Relaxed structures: ZrPd2In

The outermost plane of In on both faces of a (110) film of ZrPd2In was replaced by Mg, Cd or Sn. The film has 16 atoms in its cell. They relaxed, at the in-plane lattice that an earlier step gave it.

A (110) film of ZrPd2In, about 9 Å thick, relaxed in PBEsol:
16
Lattice="4.6193 0 0 0 6.5327 0 0 0 19.929" pbc="T T F"
In 2.31 0 6.444
Zr 2.31 3.266 6.513
Pd 0 1.662 6.652
Pd 0 4.87 6.652
Pd 2.31 1.712 8.744
Pd 2.31 4.821 8.744
Zr 0 0 8.775
In 0 3.266 8.912
In 2.31 0 11.017
Pd 0 1.554 11.185
Zr 2.31 3.266 11.154
Pd 0 4.978 11.185
Pd 2.31 1.604 13.277
Pd 2.31 4.929 13.277
Zr 0 0 13.416
In 0 3.266 13.485

A (110) film of ZrPd2In, about 9 Å thick, with Mg for the outermost In, relaxed in PBEsol:
16
Lattice="4.6193 0 0 0 6.5327 0 0 0 20.0404" pbc="T T F"
Mg 2.31 0 6.38
Zr 2.31 3.266 6.668
Pd 0 1.578 6.787
Pd 0 4.954 6.787
Pd 2.31 1.528 8.714
Pd 2.31 5.004 8.714
In 0 3.266 8.924
Zr 0 0 8.977
In 2.31 0 11.116
Zr 2.31 3.266 11.063
Pd 0 1.738 11.327
Pd 0 4.795 11.327
Pd 2.31 1.688 13.253
Pd 2.31 4.845 13.253
Zr 0 0 13.373
Mg 0 3.266 13.66

A (110) film of ZrPd2In, about 9 Å thick, with Cd for the outermost In, relaxed in PBEsol:
16
Lattice="4.6193 0 0 0 6.5327 0 0 0 20.0404" pbc="T T F"
Cd 2.31 0 6.515
Zr 2.31 3.266 6.641
Pd 0 1.684 6.704
Pd 0 4.849 6.704
Zr 0 0 8.793
Pd 2.31 1.698 8.852
In 0 3.266 8.949
Pd 2.31 4.835 8.852
In 2.31 0 11.092
Pd 0 1.568 11.188
Zr 2.31 3.266 11.247
Pd 0 4.964 11.188
Pd 2.31 1.582 13.337
Pd 2.31 4.95 13.337
Zr 0 0 13.4
Cd 0 3.266 13.525

A (110) film of ZrPd2In, about 9 Å thick, with Sn for the outermost In, relaxed in PBEsol:
16
Lattice="4.6193 0 0 0 6.5327 0 0 0 20.0404" pbc="T T F"
Sn 2.31 0 6.473
Zr 2.31 3.266 6.542
Pd 0 1.675 6.691
Pd 0 4.858 6.691
Pd 2.31 1.697 8.764
Pd 2.31 4.836 8.764
Zr 0 0 8.871
In 0 3.266 8.965
In 2.31 0 11.075
Zr 2.31 3.266 11.169
Pd 0 1.569 11.276
Pd 0 4.963 11.276
Pd 2.31 1.592 13.349
Pd 2.31 4.941 13.349
Zr 0 0 13.498
Sn 0 3.266 13.568
